Relaxed surfaces of Fe2P5O16 (P2/c)

Miller indices refer to the conventional cell with roughly a = 5.1 Å, b = 6.8 Å, c = 19.0 Å, beta = 90.4°. A slab's termination, or an adsorbate's site, needn't be the most stable one. Unless it was free, the lattice is the bulk crystal's, which may come from another functional.

A (001) slab (8 Fe, 64 O and 20 P atoms), relaxed in r2SCAN:
92
Lattice="8.376 0 0 -2.3828 8.03 0 0 0 32.3908" pbc="T T F"
O -0.469 1.915 6.735
O 2.527 5.93 6.735
O 2.374 3.78 7.972
O 5.371 7.795 7.972
P -0.258 1.252 8.053
P 2.739 5.267 8.053
O 4.764 2.524 8.319
O -0.615 6.539 8.319
O 1.098 1.462 8.713
Fe 2.894 2.119 8.734
O 4.095 5.477 8.713
Fe 5.891 6.134 8.734
O 3.546 0.266 8.788
O 6.542 4.281 8.788
P 5.951 2.944 9.132
P 0.571 6.959 9.132
O 7.075 1.852 9.157
O 1.696 5.866 9.157
O 3.074 2.62 10.563
O 6.071 6.635 10.563
O 5.57 2.965 10.683
O 0.19 6.98 10.683
P 4.229 2.778 11.522
P -1.151 6.793 11.522
O 4.457 1.377 12.216
O -0.922 5.392 12.216
O 4.113 3.877 12.506
O -1.266 7.892 12.506
O 5.941 0.181 13.679
O 0.561 4.196 13.679
P 4.566 0.934 13.761
P -0.814 4.949 13.761
O 6.488 3.933 14.012
O 1.108 7.948 14.012
O 1.729 2.049 14.073
O 4.725 6.064 14.073
Fe 1.593 0.123 14.478
Fe 4.589 4.138 14.478
O 4.61 2.131 14.644
O -0.769 6.146 14.644
P 1.48 3.382 14.733
P 4.476 7.397 14.733
O 8.106 0.231 14.851
O 2.727 4.246 14.851
O 0.695 3.313 16.027
O 3.692 7.328 16.027
O 2.032 0.341 16.364
O 5.029 4.356 16.364
O 2.997 3.423 17.54
O 5.994 7.438 17.54
P 1.248 0.272 17.658
O 6.493 1.523 17.746
P 4.244 4.287 17.658
O 1.114 5.538 17.746
Fe 1.135 3.531 17.913
Fe 4.131 7.546 17.913
O 0.999 1.605 18.318
O 3.995 5.62 18.318
O -0.764 3.736 18.379
O 2.233 7.751 18.379
P 6.538 2.72 18.63
P 1.158 6.735 18.63
O 5.163 3.473 18.711
O -0.217 7.488 18.711
O 1.611 3.793 19.885
O 4.607 7.808 19.885
O 6.646 2.277 20.175
O 1.267 6.292 20.175
P 6.875 0.877 20.869
P 1.495 4.892 20.869
O 5.534 0.689 21.708
O 0.154 4.704 21.708
O 8.029 1.034 21.828
O 2.65 5.049 21.828
O 4.028 1.803 23.234
O -1.351 5.818 23.234
P 5.153 0.71 23.259
P -0.227 4.725 23.259
O -0.818 3.388 23.603
O 2.178 7.403 23.603
Fe -0.167 1.535 23.657
O 1.629 2.192 23.678
Fe 2.83 5.55 23.657
O 4.626 6.207 23.678
O 6.339 1.13 24.072
O 0.96 5.145 24.072
P 2.985 2.403 24.338
P 5.982 6.418 24.338
O 3.35 3.89 24.419
O -2.029 7.904 24.419
O 3.197 1.739 25.656
O 6.193 5.754 25.656
